Relaxed structures: P63/mmc WB2(0001) on Cmcm Sr3Sn2O7(001)

8 cells of WB2(0001) on 1 of Sr3Sn2O7(001), with [11-20] along [010]; the film is strained by −1.4% and −3.7% in the plane and +1.6% along its normal. The learned potential PET-MAD placed the film on the substrate, for up to three pairs of terminations. DFT then relaxed up to 6 Å on each side of the interface, with the rest of the substrate held and the rest of the film rigid, and the same atoms of each slab alone.

The slab of Cmcm Sr3Sn2O7(001) alone (49 O, 14 Sn and 21 Sr atoms), relaxed in r2SCAN+rVV10:
84
Lattice="5.7909 0 0 -2.8954 10.2663 0 0 0 33.6" pbc="T T F"
O -0.372 2.03 7.161
O 2.522 8.235 7.162
O -1.022 10.264 7.797
Sr 4.354 0 8.115
Sn 1.295 1.949 8.209
Sn -1.601 8.315 8.208
Sr 4.285 3.867 8.28
O 1.619 3.963 8.327
O -1.277 6.302 8.322
Sr 1.388 6.397 8.278
O 3.043 1.955 9.445
O 0.148 8.306 9.444
O 0.209 1.662 9.88
O 3.106 8.602 9.881
O 4.588 4.015 10.94
O 1.69 6.251 10.941
Sr 1.413 3.784 11.038
Sr -1.48 6.482 11.036
Sn 4.353 1.973 11.061
Sn 1.457 8.291 11.06
Sr 1.494 0 11.232
O 3.982 -0.001 11.286
O 0 1.725 12.519
O 2.896 2.263 12.519
O 0 8.003 12.519
O 2.896 8.541 12.519
O 1.834 0 13.946
Sr 4.362 0 13.946
Sn 1.453 2.021 13.946
Sr 4.405 3.836 13.946
O 1.137 4.047 13.946
O 4.033 6.219 13.946
Sr 1.51 6.43 13.946
Sn -1.442 8.245 13.946
O 0 1.725 15.373
O 2.896 2.263 15.373
O 0 8.003 15.373
O 2.896 8.541 15.373
Sr 1.429 0 16.8
O 3.957 0 16.8
Sn 4.338 2.021 16.8
Sr 1.386 3.836 16.8
O -1.137 4.047 16.8
O 1.758 6.219 16.8
Sr -1.51 6.43 16.8
Sn 1.442 8.245 16.8
O 0 1.725 18.228
O 2.896 2.263 18.228
O 0 8.003 18.228
O 2.896 8.541 18.228
O 1.834 0 19.655
Sr 4.362 0 19.655
Sn 1.453 2.021 19.655
Sr 4.405 3.836 19.655
O 1.137 4.047 19.655
O 4.033 6.219 19.655
Sr 1.51 6.43 19.655
Sn -1.442 8.245 19.655
O 0 1.725 21.082
O 2.896 2.263 21.082
O 0 8.003 21.082
O 2.896 8.541 21.082
O 4.019 0 22.33
Sr 1.443 0 22.439
Sn 4.315 1.981 22.536
Sr 1.336 3.802 22.501
Sr -1.559 6.465 22.501
Sn 1.419 8.286 22.536
O 4.555 4.024 22.609
O 1.659 6.242 22.61
O 2.628 1.968 23.695
O -0.269 8.299 23.694
O -0.18 1.767 24.147
O 2.714 8.499 24.147
Sr 4.371 3.864 25.286
O 1.107 3.96 25.296
O 4.003 6.307 25.296
Sr 1.476 6.403 25.287
Sn 1.561 1.982 25.387
Sn -1.334 8.284 25.387
Sr 4.338 0 25.619
O 1.129 0 25.807
O 3.227 2.062 26.427
O 0.332 8.205 26.427

The strained slab of P63/mmc WB2(0001) alone (64 B and 32 W atoms), relaxed in r2SCAN+rVV10:
96
Lattice="5.7909 0 0 -2.8954 10.2663 0 0 0 25.6" pbc="T T F"
W 1.418 0.041 6.545
W 4.313 0.041 6.545
W -0.03 2.608 6.545
W 2.866 2.608 6.545
W 1.418 5.175 6.545
W 4.313 5.175 6.545
W -0.03 7.741 6.545
W 2.866 7.741 6.545
B -0.03 0.915 8.06
B 2.865 0.915 8.06
B 1.418 3.481 8.06
B 4.313 3.481 8.06
B -0.03 6.048 8.06
B 2.865 6.048 8.06
B -1.478 8.614 8.06
B 1.418 8.614 8.06
B 1.419 0.047 8.676
B 4.314 0.047 8.676
B -0.029 2.614 8.676
B 2.867 2.614 8.676
B 1.419 5.181 8.676
B 4.314 5.181 8.677
B -0.029 7.747 8.676
B 2.867 7.747 8.676
W -0.029 0.914 10.3
W 2.866 0.914 10.3
W 1.418 3.481 10.3
W 4.314 3.481 10.3
W -0.029 6.047 10.3
W 2.866 6.047 10.3
W -1.477 8.614 10.3
W 1.418 8.614 10.3
B 1.418 0.065 11.944
B 4.314 0.065 11.944
B 1.418 1.77 11.944
B 4.314 1.77 11.944
B -0.029 2.631 11.944
B 2.866 2.631 11.944
B -0.03 4.336 11.944
B 2.866 4.336 11.944
B 1.418 5.198 11.944
B 4.314 5.198 11.944
B -1.477 6.903 11.944
B 1.418 6.903 11.944
B -0.029 7.764 11.944
B 2.866 7.764 11.944
B -0.029 9.469 11.944
B 2.866 9.469 11.944
W -0.03 0.915 13.588
W 2.866 0.915 13.588
W 1.418 3.482 13.588
W 4.313 3.482 13.588
W -0.03 6.048 13.588
W 2.866 6.048 13.588
W -1.478 8.615 13.588
W 1.418 8.615 13.588
B 1.418 0.045 15.153
B 4.313 0.045 15.153
B -0.03 2.611 15.153
B 2.866 2.611 15.153
B 1.418 5.178 15.153
B 4.313 5.178 15.153
B -0.03 7.744 15.153
B 2.866 7.744 15.153
B -0.03 0.915 15.795
B 2.866 0.915 15.795
B 1.418 3.482 15.795
B 4.314 3.482 15.795
B -0.029 6.049 15.795
B 2.866 6.049 15.795
B -1.477 8.615 15.795
B 1.418 8.615 15.795
W 1.421 0.048 17.4
W 4.317 0.048 17.4
W -0.026 2.615 17.4
W 2.869 2.615 17.4
W 1.421 5.181 17.4
W 4.317 5.181 17.4
W -0.026 7.748 17.4
W 2.869 7.748 17.4
B -0.029 0.894 19.019
B 2.867 0.894 19.019
B 1.42 1.759 19.012
B 4.315 1.759 19.012
B 1.419 3.46 19.019
B 4.314 3.46 19.019
B -0.028 4.326 19.012
B 2.868 4.326 19.012
B -0.029 6.027 19.019
B 2.867 6.027 19.019
B -1.476 6.892 19.012
B 1.42 6.892 19.012
B -1.476 8.594 19.019
B 1.419 8.594 19.019
B -0.028 9.459 19.012
B 2.868 9.459 19.012
